Relaxed surfaces of Ti3Ru3Pt2 (P2/m)

Miller indices refer to the conventional cell with roughly a = 4.4 Å, b = 3.0 Å, c = 17.8 Å, beta = 94.4°. A slab's termination, or an adsorbate's site, needn't be the most stable one. Unless it was free, the lattice is the bulk crystal's, which may come from another functional.

A (001) slab (4 Pt, 6 Ru and 6 Ti atoms), relaxed in r2SCAN:
16
Lattice="3.0731 0 0 0 4.4148 0 0 0 29.6961" pbc="T T F"
Pt 0 1.718 7.38
Pt 1.537 3.905 7.415
Ti 0 3.296 9.428
Ru 1.537 1.08 9.587
Ti 0 1.098 11.608
Ru 1.537 3.306 11.637
Ru 1.537 1.104 13.786
Ti 0 3.31 13.771
Ti 0 1.105 15.925
Ru 1.537 3.311 15.91
Ru 1.537 1.109 18.059
Ti 0 3.317 18.088
Ru 1.537 3.335 20.11
Ti 0 1.119 20.268
Pt 1.537 0.509 22.281
Pt 0 2.697 22.316

A (001) slab with H added as an adsorbate (1 H, 16 Pt, 24 Ru and 24 Ti atoms), relaxed in r2SCAN with the first 32 atoms held:
65
Lattice="6.1461 4.4148 0 -6.1461 4.4148 0 0 0 29.6961" pbc="T T F"
Pt 0 1.718 6.13
Pt -3.073 6.133 6.13
Pt 0 6.133 6.13
Pt 3.073 6.133 6.13
Pt -4.61 3.905 6.165
Pt -1.537 3.905 6.165
Pt 1.537 3.905 6.165
Pt 4.61 3.905 6.165
Ti -3.073 3.296 8.178
Ti 0 3.296 8.178
Ti 3.073 3.296 8.178
Ti 0 7.711 8.178
Ru -4.61 5.495 8.337
Ru -1.537 5.495 8.337
Ru 1.537 5.495 8.337
Ru 4.61 5.495 8.337
Ti 0 1.098 10.358
Ru -1.537 3.306 10.387
Ru 1.537 3.306 10.387
Ti -3.073 5.513 10.358
Ti 0 5.513 10.358
Ti 3.073 5.513 10.358
Ru -1.537 7.721 10.387
Ru 1.537 7.721 10.387
Ru -1.537 1.104 12.536
Ru 1.537 1.104 12.536
Ti -3.073 3.31 12.521
Ti 0 3.31 12.521
Ti 3.073 3.31 12.521
Ru -1.537 5.518 12.536
Ru 1.537 5.518 12.536
Ti 0 7.725 12.521
Ti 0.001 1.108 14.677
Ru -4.608 3.315 14.659
Ru -1.536 3.314 14.656
Ru 1.537 3.315 14.659
Ru 4.611 3.314 14.661
Ti -3.073 5.523 14.677
Ti 0.002 5.523 14.677
Ti 3.075 5.523 14.677
Ru -1.535 1.115 16.803
Ru 1.535 1.116 16.807
Ti -3.067 3.319 16.835
Ti -0.003 3.319 16.834
Ti 3.073 3.327 16.835
Ru -1.535 5.525 16.803
Ru 1.541 5.531 16.807
Ti 0.003 7.742 16.835
Ru 4.613 3.35 18.834
Ru -4.583 3.337 18.857
Ru -1.532 3.334 18.859
Ru 1.514 3.337 18.855
Ti 0.005 1.125 19.037
Ti 3.075 5.539 19.037
Ti -3.067 5.551 19.014
Ti 0.001 5.551 19.015
Pt -4.594 4.938 21.034
Pt 1.527 4.941 21.032
Pt -1.534 4.962 21.022
Pt -3.101 2.723 21.114
Pt 0.038 2.723 21.115
Pt 3.057 2.716 21.051
Pt 4.612 4.914 21.064
Pt 0.019 7.131 21.053
H -1.526 2.142 21.944

A (001) slab with H added as an adsorbate (1 H, 16 Pt, 24 Ru and 24 Ti atoms), relaxed in r2SCAN with the first 32 atoms held:
65
Lattice="6.1461 4.4148 0 -6.1461 4.4148 0 0 0 29.6961" pbc="T T F"
Pt 0 1.718 6.13
Pt -3.073 6.133 6.13
Pt 0 6.133 6.13
Pt 3.073 6.133 6.13
Pt -4.61 3.905 6.165
Pt -1.537 3.905 6.165
Pt 1.537 3.905 6.165
Pt 4.61 3.905 6.165
Ti -3.073 3.296 8.178
Ti 0 3.296 8.178
Ti 3.073 3.296 8.178
Ti 0 7.711 8.178
Ru -4.61 5.495 8.337
Ru -1.537 5.495 8.337
Ru 1.537 5.495 8.337
Ru 4.61 5.495 8.337
Ti 0 1.098 10.358
Ru -1.537 3.306 10.387
Ru 1.537 3.306 10.387
Ti -3.073 5.513 10.358
Ti 0 5.513 10.358
Ti 3.073 5.513 10.358
Ru -1.537 7.721 10.387
Ru 1.537 7.721 10.387
Ru -1.537 1.104 12.536
Ru 1.537 1.104 12.536
Ti -3.073 3.31 12.521
Ti 0 3.31 12.521
Ti 3.073 3.31 12.521
Ru -1.537 5.518 12.536
Ru 1.537 5.518 12.536
Ti 0 7.725 12.521
Ti -0.001 1.111 14.677
Ru -4.61 3.317 14.659
Ru -1.537 3.318 14.659
Ru 1.537 3.317 14.66
Ru 4.61 3.318 14.659
Ti -3.073 5.526 14.677
Ti 0 5.525 14.677
Ti 3.073 5.525 14.677
Ru -1.536 1.119 16.804
Ru 1.537 1.117 16.807
Ti -3.077 3.326 16.835
Ti -0.002 3.329 16.836
Ti 3.075 3.329 16.836
Ru -1.537 5.534 16.804
Ru 1.537 5.536 16.808
Ti 0.004 7.741 16.835
Ru -1.543 3.344 18.842
Ru 4.616 3.344 18.842
Ru 1.537 3.35 18.85
Ru -4.61 3.342 18.869
Ti 0.005 1.135 19.018
Ti -3.078 5.55 19.018
Ti -0.006 5.549 19.023
Ti 3.079 5.549 19.023
Pt -1.554 4.941 21.028
Pt 4.627 4.941 21.028
Pt 1.537 4.952 21.018
Pt -2.99 2.701 21.126
Pt -0.008 2.725 21.055
Pt 3.081 2.725 21.055
Pt -4.61 4.971 21.087
Pt -0.083 7.115 21.126
H 1.537 7.567 21.765

A (001) slab with H added as an adsorbate (1 H, 16 Pt, 24 Ru and 24 Ti atoms), relaxed in r2SCAN with the first 32 atoms held:
65
Lattice="6.1461 4.4148 0 -6.1461 4.4148 0 0 0 29.6961" pbc="T T F"
Pt 0 1.718 6.13
Pt -3.073 6.133 6.13
Pt 0 6.133 6.13
Pt 3.073 6.133 6.13
Pt -4.61 3.905 6.165
Pt -1.537 3.905 6.165
Pt 1.537 3.905 6.165
Pt 4.61 3.905 6.165
Ti -3.073 3.296 8.178
Ti 0 3.296 8.178
Ti 3.073 3.296 8.178
Ti 0 7.711 8.178
Ru -4.61 5.495 8.337
Ru -1.537 5.495 8.337
Ru 1.537 5.495 8.337
Ru 4.61 5.495 8.337
Ti 0 1.098 10.358
Ru -1.537 3.306 10.387
Ru 1.537 3.306 10.387
Ti -3.073 5.513 10.358
Ti 0 5.513 10.358
Ti 3.073 5.513 10.358
Ru -1.537 7.721 10.387
Ru 1.537 7.721 10.387
Ru -1.537 1.104 12.536
Ru 1.537 1.104 12.536
Ti -3.073 3.31 12.521
Ti 0 3.31 12.521
Ti 3.073 3.31 12.521
Ru -1.537 5.518 12.536
Ru 1.537 5.518 12.536
Ti 0 7.725 12.521
Ti 0 1.105 14.68
Ru -4.61 3.313 14.662
Ru -1.535 3.315 14.66
Ru 1.535 3.315 14.66
Ru 4.61 3.313 14.662
Ti -3.074 5.523 14.671
Ti 0 5.522 14.678
Ti 3.074 5.523 14.671
Ru -1.537 1.112 16.804
Ru 1.537 1.112 16.804
Ti -3.069 3.324 16.819
Ti 0 3.318 16.845
Ti 3.069 3.324 16.819
Ru -1.536 5.53 16.809
Ru 1.536 5.53 16.809
Ti 0 7.735 16.849
Ru -1.551 3.325 18.864
Ru 1.551 3.325 18.864
Ru -4.57 3.351 18.857
Ru 4.57 3.351 18.857
Ti 0 1.113 19.023
Ti 0 5.526 19.035
Ti -3.061 5.561 19.016
Ti 3.061 5.561 19.016
Pt -4.606 4.946 21.024
Pt 4.606 4.946 21.024
Pt -1.553 4.951 21.034
Pt 1.553 4.951 21.034
Pt 0 7.128 21.045
Pt -3.085 2.725 21.072
Pt 0 2.739 21.105
Pt 3.085 2.725 21.072
H 0 2.143 22.566

A (001) slab with OH added as an adsorbate (1 H, 1 O, 16 Pt, 24 Ru and 24 Ti atoms), relaxed in r2SCAN with the first 32 atoms held:
66
Lattice="6.1461 4.4148 0 -6.1461 4.4148 0 0 0 29.6961" pbc="T T F"
Pt 0 1.718 6.13
Pt -3.073 6.133 6.13
Pt 0 6.133 6.13
Pt 3.073 6.133 6.13
Pt -4.61 3.905 6.165
Pt -1.537 3.905 6.165
Pt 1.537 3.905 6.165
Pt 4.61 3.905 6.165
Ti -3.073 3.296 8.178
Ti 0 3.296 8.178
Ti 3.073 3.296 8.178
Ti 0 7.711 8.178
Ru -4.61 5.495 8.337
Ru -1.537 5.495 8.337
Ru 1.537 5.495 8.337
Ru 4.61 5.495 8.337
Ti 0 1.098 10.358
Ru -1.537 3.306 10.387
Ru 1.537 3.306 10.387
Ti -3.073 5.513 10.358
Ti 0 5.513 10.358
Ti 3.073 5.513 10.358
Ru -1.537 7.721 10.387
Ru 1.537 7.721 10.387
Ru -1.537 1.104 12.536
Ru 1.537 1.104 12.536
Ti -3.073 3.31 12.521
Ti 0 3.31 12.521
Ti 3.073 3.31 12.521
Ru -1.537 5.518 12.536
Ru 1.537 5.518 12.536
Ti 0 7.725 12.521
Ti 0.001 1.11 14.672
Ru -4.609 3.314 14.661
Ru -1.536 3.314 14.658
Ru 1.537 3.314 14.66
Ti -3.073 5.52 14.674
Ti 0.001 5.518 14.674
Ti 3.075 5.522 14.674
Ru -1.534 7.726 14.662
Ru -1.535 1.112 16.798
Ru 1.536 1.11 16.812
Ti -3.07 3.322 16.837
Ti -0.002 3.319 16.842
Ti 3.073 3.317 16.835
Ru -1.537 5.523 16.813
Ru 1.539 5.532 16.806
Ti -0.006 7.737 16.825
Ru 1.529 3.347 18.848
Ru -4.558 3.318 18.888
Ru -1.531 3.321 18.868
Ru 4.624 3.379 18.857
Ti 0.011 1.091 19.018
Ti -3.052 5.544 19.034
Ti 3.072 5.538 19.002
Ti -0.008 5.566 19.018
Pt 0.11 2.685 21.03
Pt -4.582 4.924 21.023
Pt -1.517 4.887 21.049
Pt 1.475 4.923 21.016
Pt 4.562 4.97 21.029
Pt -3.187 2.688 21.112
Pt 3.102 2.698 21.072
Pt -0.053 7.134 21.063
O 3.949 5.985 22.818
H -1.464 2.098 23.163

A (001) slab with OH added as an adsorbate (1 H, 1 O, 16 Pt, 24 Ru and 24 Ti atoms), relaxed in r2SCAN with the first 32 atoms held:
66
Lattice="6.1461 4.4148 0 -6.1461 4.4148 0 0 0 29.6961" pbc="T T F"
Pt 0 1.718 6.13
Pt -3.073 6.133 6.13
Pt 0 6.133 6.13
Pt 3.073 6.133 6.13
Pt -4.61 3.905 6.165
Pt -1.537 3.905 6.165
Pt 1.537 3.905 6.165
Pt 4.61 3.905 6.165
Ti -3.073 3.296 8.178
Ti 0 3.296 8.178
Ti 3.073 3.296 8.178
Ti 0 7.711 8.178
Ru -4.61 5.495 8.337
Ru -1.537 5.495 8.337
Ru 1.537 5.495 8.337
Ru 4.61 5.495 8.337
Ti 0 1.098 10.358
Ru -1.537 3.306 10.387
Ru 1.537 3.306 10.387
Ti -3.073 5.513 10.358
Ti 0 5.513 10.358
Ti 3.073 5.513 10.358
Ru -1.537 7.721 10.387
Ru 1.537 7.721 10.387
Ru -1.537 1.104 12.536
Ru 1.537 1.104 12.536
Ti -3.073 3.31 12.521
Ti 0 3.31 12.521
Ti 3.073 3.31 12.521
Ru -1.537 5.518 12.536
Ru 1.537 5.518 12.536
Ti 0 7.725 12.521
Ti 0 1.104 14.673
Ru -4.61 3.315 14.657
Ru -1.537 3.314 14.66
Ru 1.537 3.311 14.663
Ru 4.61 3.314 14.66
Ti -3.073 5.519 14.673
Ti 0.001 5.523 14.674
Ti 3.072 5.523 14.674
Ru -1.538 1.114 16.809
Ru 1.537 1.108 16.814
Ti -3.076 3.322 16.84
Ti 0.002 3.318 16.832
Ti 3.071 3.318 16.832
Ru -1.535 5.529 16.809
Ru 1.537 5.527 16.796
Ti 0.003 7.737 16.84
Ru -4.61 3.319 18.865
Ru -1.581 3.337 18.872
Ru 1.537 3.38 18.856
Ru -1.492 7.752 18.872
Ti 0.019 1.144 19.031
Ti -0.014 5.518 19.003
Ti 3.087 5.518 19.003
Ti -3.092 5.558 19.031
Pt -4.61 4.883 21.04
Pt -1.583 4.923 21.029
Pt 4.657 4.923 21.029
Pt 1.537 4.99 20.999
Pt -2.945 2.68 21.065
Pt 0.049 2.713 21.073
Pt 3.024 2.713 21.073
Pt -0.128 7.095 21.065
O 1.537 6.14 22.771
H 1.537 5.56 23.543
